Relaxed point defects in Cd4SeS3 (Pmn21)

Each is one defect in a periodic cell, named by the atoms that it adds and removes. Nearby atoms may have rearranged, and its site needn't be the most stable one. Unless it was free, the lattice is the bulk crystal's, which may come from another functional.

P in place of one S atom (Cd24PS17Se6, charge +1), relaxed in r2SCAN+rVV10:
48
Lattice="0 7.2504 -6.8124 8.371 0 -6.8124 -8.371 -7.2504 -6.8124" pbc="T T T"
Cd -0.103 -1.215 -17.233
Cd 2.226 2.607 -17.193
Se 0.109 1.257 -16.399
S -2.111 -2.406 -16.262
Cd 1.374 -2.652 -14.131
Cd 4.23 1.637 -13.856
Cd -0.446 -6.202 -13.799
Cd 0.163 1.097 -13.775
Cd -2.261 -2.34 -13.735
Cd -4.01 1.445 -13.742
Cd 6.292 4.728 -13.717
S -2.188 -4.74 -12.86
S -0.175 -1.225 -12.851
S -1.798 2.356 -12.881
Se -4.323 -1.029 -12.84
S 2.136 2.348 -12.795
Cd -6.083 -4.773 -10.369
Cd -2.076 2.441 -10.382
Cd -2.091 -4.761 -10.308
Cd 0.009 -1.298 -10.313
Cd 2.194 2.413 -10.253
Cd 6.254 2.463 -10.287
Cd 4.129 -1.282 -10.154
Cd -4.168 -1.16 -10.198
Cd 4.183 6.085 -10.22
S -6.349 -2.362 -9.681
S -4.111 -6.013 -9.461
S 4.247 1.161 -9.482
S -4.145 1.253 -9.463
S 2.111 4.82 -9.474
S -2.116 -2.393 -9.431
Se 0.028 1.185 -9.444
S -2.109 4.797 -9.426
S 2.029 -2.375 -9.263
Cd 2.04 4.811 -6.951
Cd -2.042 -2.537 -6.9
Cd 4.13 1.248 -6.941
Cd 1.947 -2.471 -6.751
Cd 0.053 1.121 -6.833
S 2.082 2.435 -6.077
S -0.044 6.021 -6.125
S -0.098 -1.235 -5.963
Se 4.168 -1.227 -6.038
S -2.023 2.352 -6.004
P -5.542 -4.07 -5.935
Se -4.47 -1.955 -5.942
Cd -0.014 -1.298 -3.435
Se 0.095 1.251 -2.677

P in place of one S atom (Cd24PS17Se6, charge +3), relaxed in r2SCAN+rVV10:
48
Lattice="0 7.2504 -6.8124 8.371 0 -6.8124 -8.371 -7.2504 -6.8124" pbc="T T T"
Cd 2.078 2.397 -17.358
Cd 0.048 -1.255 -17.162
S -2.084 -2.33 -16.336
Se 0.016 1.217 -16.244
Cd 1.769 -2.788 -13.879
Cd -2.414 -2.712 -13.935
Cd -4.205 1.087 -13.93
Cd -0.061 -6.224 -13.797
Cd 4.155 1.419 -13.818
Cd -0.021 1.624 -13.708
Cd 6.422 4.707 -13.75
S -1.963 -4.85 -12.832
Se -4.213 -1.275 -12.831
S -2.229 2.25 -12.822
S 2.099 2.494 -12.836
Se 4.155 -0.962 -12.567
P 1.9 -1.09 -12.05
Cd -6.268 -4.803 -10.386
Cd 6.201 2.531 -10.353
Cd 4.188 6.077 -10.364
Cd -2.135 -4.817 -10.319
Cd -2.255 2.389 -10.301
Cd 2.12 2.419 -10.279
S 2.062 -2.252 -10.216
Cd -4.237 -1.146 -10.199
Cd 4.417 -0.978 -9.785
S -4.209 -6.029 -9.604
S 2.07 4.879 -9.616
S -6.293 -2.445 -9.474
S -4.321 1.26 -9.48
S -2.047 4.755 -9.469
Cd -0.131 -1.276 -9.387
Se -0.06 1.273 -9.426
S -2.261 -2.484 -9.349
S 4.188 1.42 -9.309
Cd 2 4.816 -7.064
Cd -2.418 -2.656 -6.83
Cd -0.035 1.245 -6.766
Cd 4.189 1.399 -6.764
Cd 1.974 -2.31 -6.361
S -6.299 -5.084 -6.211
S -0.269 -1.275 -6.25
Se 4.247 -1.171 -6.231
S 2.039 2.467 -6.091
S -2.142 2.395 -6.043
S 0.005 5.968 -6.049
Cd -0.062 -1.268 -3.634
Se -0.06 1.194 -2.774

P in place of one S atom (Cd24PS17Se6, charge +2, atomic moments summing to 0.6 μB), relaxed in r2SCAN+rVV10:
48
Lattice="0 7.2504 -6.8124 8.371 0 -6.8124 -8.371 -7.2504 -6.8124" pbc="T T T"
Cd -0.077 -1.245 -17.233
Cd 2.152 2.608 -17.103
Se 0.07 1.224 -16.37
S -2.1 -2.397 -16.276
Cd 1.609 -2.39 -14.126
Cd -4.031 1.394 -13.86
Cd 4.215 1.726 -13.885
Cd -0.533 -6.271 -13.812
Cd -2.24 -2.348 -13.763
Cd 0.134 1.057 -13.744
Cd 6.313 4.708 -13.714
S -2.197 -4.733 -12.873
Se -4.318 -1.033 -12.878
S -1.868 2.298 -12.894
S -0.126 -1.299 -12.823
S 2.105 2.331 -12.803
Cd -6.126 -4.805 -10.398
Cd -2.089 2.459 -10.383
Cd -2.096 -4.77 -10.34
Cd 0.005 -1.272 -10.274
Cd -4.148 -1.127 -10.255
Cd 2.175 2.431 -10.261
Cd 6.253 2.474 -10.297
Cd 4.192 6.059 -10.257
Cd 4.106 -1.228 -9.956
S -6.293 -2.379 -9.682
S -4.128 -6.02 -9.53
S -2.131 -2.397 -9.474
Se 0.008 1.207 -9.457
S 4.232 1.218 -9.461
S -4.173 1.277 -9.493
S 2.103 4.838 -9.507
S -2.116 4.807 -9.431
S 2 -2.372 -9.22
Cd -1.954 -2.611 -6.99
Cd 2.04 4.802 -6.994
Cd 0.031 1.111 -6.851
Cd 4.102 1.273 -6.919
Cd 1.94 -2.467 -6.693
Se 4.181 -1.225 -6.073
S 2.042 2.442 -6.089
S -0.027 5.994 -6.116
S -0.129 -1.24 -5.965
S -2.037 2.34 -6.009
P -5.413 -4.064 -5.825
Se -4.369 -2.053 -5.798
Cd -0.025 -1.276 -3.437
Se 0.073 1.257 -2.66

P in place of one S atom (Cd48PS35Se12, charge -1), relaxed in r2SCAN+rVV10:
96
Lattice="8.371 7.2504 -6.8124 -8.371 7.2504 -6.8124 0 14.5008 6.8124" pbc="T T T"
Cd 0.034 20.449 -10.359
Cd 0.01 13.247 -10.343
S -2.086 12.09 -9.471
S 2.112 12.098 -9.48
Se 0.012 22.942 -9.467
Se 0.027 15.713 -9.435
Cd -2.037 19.291 -6.95
Cd 4.19 8.53 -6.932
Cd -4.241 8.584 -6.919
Cd -6.361 11.953 -6.944
Cd -2.071 12.036 -6.926
Cd 2.039 12.044 -6.944
Cd 6.349 12.02 -6.928
Cd -4.178 15.784 -6.935
Cd 4.188 15.773 -6.914
Cd 2.042 19.292 -6.921
Cd 0.012 8.418 -6.824
Cd -0.008 15.66 -6.812
Cd 0.006 22.919 -6.824
S 6.276 9.644 -6.078
P -6.278 9.663 -6.069
S -2.054 9.654 -6.08
S 2.092 9.666 -6.07
S -0.005 13.243 -6.053
Se -4.206 13.312 -6.08
Se 4.19 13.283 -6.054
S -2.082 16.928 -6.057
S 2.083 16.91 -6.05
S -0.004 20.508 -6.051
S -2.085 24.149 -6.074
S 2.087 24.167 -6.074
S -0.017 27.728 -6.064
Cd -6.194 9.726 -3.615
Cd -2.16 9.699 -3.552
Cd 0.001 5.972 -3.529
Cd 2.156 9.702 -3.533
Cd 6.27 9.692 -3.549
Cd 0.002 13.21 -3.522
Cd -6.219 16.955 -3.531
Cd -2.137 16.952 -3.527
Cd 2.155 16.957 -3.525
Cd 6.243 16.952 -3.526
Cd 0.009 20.472 -3.516
Cd -2.132 24.217 -3.535
Cd 2.158 24.223 -3.538
Cd -4.172 6.102 -3.432
Cd 4.199 6.083 -3.415
Cd -4.197 13.318 -3.447
Cd 4.204 13.321 -3.416
Cd -4.175 20.58 -3.413
Cd 4.201 20.584 -3.405
S -2.098 4.836 -2.658
S 2.106 4.862 -2.693
Se 0.001 8.466 -2.66
S 4.206 8.506 -2.662
S -2.106 12.084 -2.671
S 2.11 12.085 -2.662
S 6.291 12.08 -2.671
S -4.179 15.736 -2.656
S -6.259 19.33 -2.656
S -2.089 19.328 -2.665
S 2.112 19.336 -2.655
S 6.281 19.329 -2.664
S -4.152 22.985 -2.679
Se 0.02 22.961 -2.659
S 4.192 23.001 -2.66
S -4.172 8.494 -2.616
S -6.259 12.095 -2.62
Se 0.01 15.699 -2.645
S 4.196 15.739 -2.649
Cd -2.05 12.044 -0.138
Cd 2.042 12.035 -0.128
Cd -4.187 15.781 -0.121
Cd 4.179 15.776 -0.11
Cd -6.318 19.315 -0.109
Cd -2.042 19.278 -0.125
Cd 2.045 19.281 -0.115
Cd 6.331 19.278 -0.127
Cd 0.085 1.189 0.032
Cd -0.01 8.431 -0.016
Cd 0.009 15.661 0.002
S -0.008 6.038 0.739
S 2.084 9.666 0.744
S -0.001 13.242 0.746
Se 4.186 13.285 0.749
S -2.079 16.898 0.739
Se -4.158 20.543 0.743
S 0.003 20.5 0.741
Se 4.188 20.54 0.746
S -2.089 9.679 0.755
Se -4.183 13.3 0.766
S 2.087 16.907 0.763
Cd 0.015 13.222 3.289
Cd -2.123 16.959 3.28
Cd 2.153 16.956 3.321
Se -0.004 15.692 4.154

P in place of one S atom (Cd48PS35Se12, atomic moments summing to 0.6 μB), relaxed in r2SCAN+rVV10:
96
Lattice="8.371 7.2504 -6.8124 -8.371 7.2504 -6.8124 0 14.5008 6.8124" pbc="T T T"
Cd 0.008 13.28 -10.361
Cd 0.039 20.453 -10.362
S -2.078 12.112 -9.482
S 2.109 12.127 -9.503
Se 0.025 22.943 -9.491
Se 0.022 15.735 -9.435
Cd -6.27 12.051 -7.072
Cd 4.165 8.554 -6.963
Cd -4.129 8.726 -6.977
Cd 2.059 12.092 -6.967
Cd 6.339 12.067 -6.951
Cd -2.03 19.324 -6.958
Cd 0.039 8.45 -6.853
Cd -2.013 12.096 -6.945
Cd -4.18 15.807 -6.94
Cd 4.204 15.819 -6.888
Cd 2.051 19.327 -6.921
Cd -0.001 15.714 -6.799
Cd 0.022 22.963 -6.845
S -2.009 9.723 -6.063
S 2.094 9.715 -6.081
S 6.239 9.697 -6.079
Se -4.183 13.31 -6.069
S 0.024 13.297 -6.057
Se 4.206 13.323 -6.057
S -2.094 16.952 -6.062
S 2.093 16.952 -6.051
S 0.003 20.551 -6.069
S -2.066 24.211 -6.104
S 2.095 24.242 -6.102
S -0.012 27.848 -6.083
P -6.27 9.688 -6.049
Cd -6.184 9.701 -3.563
Cd -2.124 24.249 -3.572
Cd 2.154 24.251 -3.564
Cd -0.016 5.997 -3.548
Cd -2.147 9.713 -3.531
Cd 2.157 9.719 -3.544
Cd 6.262 9.711 -3.544
Cd 0.005 13.227 -3.522
Cd -6.219 16.982 -3.537
Cd -2.144 16.977 -3.524
Cd 2.151 16.976 -3.517
Cd 6.249 16.966 -3.527
Cd 0.001 20.49 -3.531
Cd -4.18 6.132 -3.43
Cd 4.225 6.109 -3.446
Cd -4.2 13.325 -3.414
Cd 4.2 13.334 -3.41
Cd -4.186 20.599 -3.423
Cd 4.195 20.598 -3.418
S 2.117 4.858 -2.761
S -2.104 4.862 -2.679
Se 0.014 8.468 -2.654
S 4.203 8.51 -2.661
S -2.1 12.096 -2.673
S 2.111 12.093 -2.664
S 6.297 12.096 -2.681
S -4.184 15.747 -2.673
Se 0 15.718 -2.655
S 4.202 15.755 -2.661
S -6.264 19.359 -2.664
S -2.102 19.361 -2.664
S 2.106 19.361 -2.662
S 6.285 19.351 -2.678
S -4.155 23.024 -2.694
Se 0.015 22.988 -2.682
S 4.189 23.023 -2.687
S -4.156 8.512 -2.602
S -6.256 12.074 -2.641
Cd -2.03 12.061 -0.139
Cd 2.043 12.069 -0.128
Cd -4.187 15.819 -0.136
Cd 4.195 15.813 -0.123
Cd 2.034 19.307 -0.124
Cd 6.348 19.347 -0.143
Cd -6.335 19.387 -0.12
Cd -2.088 19.385 -0.129
Cd 0.008 1.304 0.002
Cd 0.019 8.409 -0.012
Cd -0.02 15.721 -0.01
S 0.058 5.97 0.718
S -2.044 9.685 0.749
S 2.089 9.683 0.737
Se -4.167 13.336 0.745
S 0.002 13.296 0.734
Se 4.193 13.322 0.743
S 2.085 16.932 0.735
S -2.105 16.995 0.718
S -0.009 20.544 0.73
Se 4.184 20.574 0.727
Se -4.213 20.709 0.733
Cd 0.008 13.239 3.271
Cd 2.137 16.943 3.275
Cd -2.138 16.987 3.256
Se -0.014 15.721 4.151
